Relaxed surfaces of Ti4AgC3 (P63/mmc)

Miller indices refer to the conventional cell with roughly a = 3.0 Å, c = 23.5 Å. A slab's termination, or an adsorbate's site, needn't be the most stable one. Unless it was free, the lattice is the bulk crystal's, which may come from another functional.

A (0001) slab with Ag beyond the crystal's formula (Ag3C6Ti8), relaxed in PBEsol:
17
Lattice="3.0466 0 0 -1.5233 2.6384 0 0 0 38.3478" pbc="T T F"
Ag 0 1.759 7.481
Ti 0 0 9.697
C 1.523 0.879 10.732
Ti 0 1.759 12.076
C 0 0 13.263
Ti 1.523 0.879 14.453
C 0 1.759 15.789
Ti 0 0 16.843
Ag 1.523 0.879 19.174
Ti 0 0 21.505
C 0 1.759 22.559
Ti 1.523 0.879 23.895
C 0 0 25.085
Ti 0 1.759 26.271
C 1.523 0.879 27.616
Ti 0 0 28.651
Ag 0 1.759 30.867
